Relaxed structures from a DFT study of atomic N adsorbed on amorphous HfO2 with 6.7 F per nm²

They can include metastable forms and reference structures, such as a clean host or a free molecule. Learned potentials proposed many of the starting structures, and made any amorphous part.

A slab (F8H6Hf28NO55, net moment 1 μB), relaxed in r2SCAN+rVV10 with the first 49 atoms held:
98
Lattice="11.0452 0 0 -0.3012 10.8186 0 0 0 30" pbc="T T F"
H 3.936 6.808 5
O 4.146 7.473 5.655
H 0.503 1.544 6.021
H 2.618 3.776 6.006
O 1.034 0.885 6.479
O 1.971 3.436 6.627
H 6.892 8.544 6.691
O 1.544 9.102 6.869
O 9.528 8.735 7.066
Hf 3.057 7.979 7.209
H 4.377 10.627 7.22
O 2.018 6.307 7.3
O 4.565 9.685 7.311
O 6.901 8.257 7.61
Hf -0.088 9.996 7.559
O 10.165 4.413 7.75
Hf 2.333 1.742 7.914
O 4.261 1.958 7.916
Hf 1.026 4.792 7.981
H 6.879 6.044 7.958
O 9.872 0.572 8.287
O 6.962 5.309 8.578
O 7.571 2.533 8.751
Hf 8.725 8.243 8.782
O 1.72 0.124 8.932
Hf 5.617 9.168 9.042
O 1.548 3.061 9.13
Hf 8.717 4.309 9.109
O 3.958 7.954 9.117
Hf 5.618 2.347 9.356
O 9.403 6.454 9.389
O 10.53 9.066 9.431
O 5.564 0.263 9.567
Hf 8.797 1.012 9.78
O 7.66 9.826 9.836
O 0.983 5.385 9.872
O 5.046 4.194 9.951
O 6.887 7.56 9.973
O 9.74 2.813 10.215
Hf 6.206 5.764 10.69
O 1.466 8.172 10.661
Hf 0.733 10.249 10.7
Hf -0.152 6.857 10.828
Hf 0.517 3.438 10.92
O 7.726 4.499 10.956
O 4.279 2.079 11.061
O 6.846 1.814 11.203
Hf 3.387 7.977 11.179
O 5.192 9.052 11.168
O 9.978 0.173 11.263
O 4.182 6.145 11.349
O 0.988 1.491 11.36
Hf 5.172 0.332 11.632
O 10.312 5.051 11.623
O 2.787 10.23 11.565
Hf 7.339 8.706 11.733
Hf 4.046 3.966 11.813
O 9.352 8.108 11.767
O 2.062 4.108 12.18
O 6.81 6.838 12.38
O 6.71 10.48 12.503
Hf 7.412 3.188 12.597
O 5.789 4.412 12.653
O 0.43 9.851 12.807
Hf 10.751 1.056 13.006
O 0.37 6.912 12.97
O -0.032 3.146 13.242
O 2.94 8.086 13.196
O 8.822 1.78 13.295
O 4.521 0.179 13.549
O 3.822 2.768 13.554
Hf 10.311 5.16 13.613
Hf 9.963 8.592 13.711
Hf 2.312 10.252 13.721
O 8.313 4.707 13.75
O 7.812 8.65 13.887
O 1.565 1.214 14.027
O 6.465 1.965 14.009
Hf 1.925 3.343 14.13
Hf 7.779 0.267 14.175
Hf 7.426 6.531 14.223
O 9.479 10.514 14.346
O 3.321 5.194 14.418
Hf 1.971 6.869 14.478
O 9.378 6.799 14.578
F 5.447 7.1 14.833
Hf 4.688 1.684 14.941
O 0.846 5.018 14.85
N 1.532 8.861 15.2
O 0.372 8.168 15.291
F 3.47 0.175 15.672
F 6.455 0.203 15.731
F 2.88 2.739 15.875
F 5.264 3.499 15.863
Hf 4.638 5.467 15.87
F 6.769 5.515 15.925
F 3.179 6.922 16.21
F 4.347 5.212 17.724

A slab (F8H6Hf28NO55, net moment 1 μB), relaxed in r2SCAN+rVV10 with the first 49 atoms held:
98
Lattice="11.0452 0 0 -0.3012 10.8186 0 0 0 30" pbc="T T F"
H 3.936 6.808 5
O 4.146 7.473 5.655
H 0.503 1.544 6.021
H 2.618 3.776 6.006
O 1.034 0.885 6.479
O 1.971 3.436 6.627
H 6.892 8.544 6.691
O 1.544 9.102 6.869
O 9.528 8.735 7.066
Hf 3.057 7.979 7.209
H 4.377 10.627 7.22
O 2.018 6.307 7.3
O 4.565 9.685 7.311
O 6.901 8.257 7.61
Hf -0.088 9.996 7.559
O 10.165 4.413 7.75
Hf 2.333 1.742 7.914
O 4.261 1.958 7.916
Hf 1.026 4.792 7.981
H 6.879 6.044 7.958
O 9.872 0.572 8.287
O 6.962 5.309 8.578
O 7.571 2.533 8.751
Hf 8.725 8.243 8.782
O 1.72 0.124 8.932
Hf 5.617 9.168 9.042
O 1.548 3.061 9.13
Hf 8.717 4.309 9.109
O 3.958 7.954 9.117
Hf 5.618 2.347 9.356
O 9.403 6.454 9.389
O 10.53 9.066 9.431
O 5.564 0.263 9.567
Hf 8.797 1.012 9.78
O 7.66 9.826 9.836
O 0.983 5.385 9.872
O 5.046 4.194 9.951
O 6.887 7.56 9.973
O 9.74 2.813 10.215
Hf 6.206 5.764 10.69
O 1.466 8.172 10.661
Hf 0.733 10.249 10.7
Hf -0.152 6.857 10.828
Hf 0.517 3.438 10.92
O 7.726 4.499 10.956
O 4.279 2.079 11.061
O 6.846 1.814 11.203
Hf 3.387 7.977 11.179
O 5.192 9.052 11.168
O 9.938 0.183 11.273
O 0.978 1.484 11.347
O 4.178 6.149 11.361
Hf 5.169 0.327 11.647
O 10.291 5.037 11.608
O 2.77 10.19 11.587
Hf 7.395 8.709 11.743
Hf 4.037 3.958 11.809
O 9.418 8.12 11.83
O 2.064 4.077 12.188
O 6.864 6.848 12.379
O 6.71 10.466 12.514
Hf 7.393 3.195 12.604
O 5.771 4.407 12.659
O 0.412 9.896 12.733
O 0.439 6.816 12.947
Hf 10.736 1.071 12.99
O 0.001 3.146 13.223
O 2.98 8.099 13.248
O 8.809 1.795 13.325
O 4.453 0.12 13.546
O 3.823 2.717 13.54
Hf 10.297 5.131 13.629
O 8.289 4.771 13.717
Hf 10.116 8.635 13.778
Hf 2.234 10.113 13.754
O 7.859 8.682 13.92
O 1.549 1.161 14.03
O 6.425 1.916 13.978
Hf 1.954 3.231 14.128
Hf 7.791 0.25 14.179
Hf 7.493 6.604 14.239
O 3.228 5.163 14.373
Hf 1.911 6.893 14.399
O 9.514 10.532 14.358
O 9.491 6.843 14.607
F 5.449 7.085 14.684
Hf 4.665 1.584 14.929
O 0.952 8.626 14.869
N 0.832 4.899 15.181
O 10.727 4.395 15.612
F 3.071 10.797 15.633
F 6.408 0.182 15.714
F 5.234 3.53 15.747
Hf 4.617 5.491 15.742
F 2.937 2.563 15.867
F 6.76 5.599 15.914
F 3.22 7.091 16.02
F 4.237 5.292 17.58

A slab (F8H6Hf28NO55, net moment 1 μB), relaxed in r2SCAN+rVV10 with the first 49 atoms held:
98
Lattice="11.0452 0 0 -0.3012 10.8186 0 0 0 30" pbc="T T F"
H 3.936 6.808 5
O 4.146 7.473 5.655
H 0.503 1.544 6.021
H 2.618 3.776 6.006
O 1.034 0.885 6.479
O 1.971 3.436 6.627
H 6.892 8.544 6.691
O 1.544 9.102 6.869
O 9.528 8.735 7.066
Hf 3.057 7.979 7.209
H 4.377 10.627 7.22
O 2.018 6.307 7.3
O 4.565 9.685 7.311
O 6.901 8.257 7.61
Hf -0.088 9.996 7.559
O 10.165 4.413 7.75
Hf 2.333 1.742 7.914
O 4.261 1.958 7.916
Hf 1.026 4.792 7.981
H 6.879 6.044 7.958
O 9.872 0.572 8.287
O 6.962 5.309 8.578
O 7.571 2.533 8.751
Hf 8.725 8.243 8.782
O 1.72 0.124 8.932
Hf 5.617 9.168 9.042
O 1.548 3.061 9.13
Hf 8.717 4.309 9.109
O 3.958 7.954 9.117
Hf 5.618 2.347 9.356
O 9.403 6.454 9.389
O 10.53 9.066 9.431
O 5.564 0.263 9.567
Hf 8.797 1.012 9.78
O 7.66 9.826 9.836
O 0.983 5.385 9.872
O 5.046 4.194 9.951
O 6.887 7.56 9.973
O 9.74 2.813 10.215
Hf 6.206 5.764 10.69
O 1.466 8.172 10.661
Hf 0.733 10.249 10.7
Hf -0.152 6.857 10.828
Hf 0.517 3.438 10.92
O 7.726 4.499 10.956
O 4.279 2.079 11.061
O 6.846 1.814 11.203
Hf 3.387 7.977 11.179
O 5.192 9.052 11.168
O 9.953 0.184 11.267
O 0.984 1.498 11.35
O 4.184 6.149 11.362
O 10.296 5.044 11.61
O 2.776 10.197 11.585
Hf 5.147 0.319 11.655
Hf 7.389 8.706 11.737
Hf 4.033 3.961 11.813
O 9.405 8.12 11.82
O 2.046 4.115 12.181
O 6.861 6.841 12.392
O 6.698 10.456 12.502
Hf 7.375 3.171 12.62
O 5.774 4.399 12.658
O 0.42 9.894 12.729
O 0.399 6.858 12.934
Hf 10.752 1.068 12.994
O -0.037 3.148 13.244
O 2.973 8.09 13.234
O 8.814 1.784 13.319
O 3.792 2.75 13.527
O 4.44 0.123 13.57
Hf 10.298 5.13 13.593
O 8.31 4.736 13.751
Hf 10.134 8.611 13.77
Hf 2.224 10.106 13.762
O 7.866 8.684 13.924
O 1.544 1.185 14.024
O 6.421 1.881 14.031
Hf 1.922 3.313 14.119
Hf 7.838 0.214 14.151
Hf 7.493 6.601 14.244
O 3.313 5.179 14.384
Hf 1.909 6.853 14.406
O 9.547 10.519 14.357
O 9.481 6.823 14.618
O 0.848 5.029 14.84
F 5.487 7.138 14.775
O 0.954 8.61 14.865
Hf 4.593 1.613 14.953
F 3.311 0.017 15.65
N 6.329 0.256 15.816
F 5.2 3.533 15.783
Hf 4.639 5.512 15.784
F 2.856 2.65 15.871
F 6.779 5.554 15.905
F 3.179 7.074 16.047
F 5.921 10.057 16.731
F 4.23 5.301 17.619
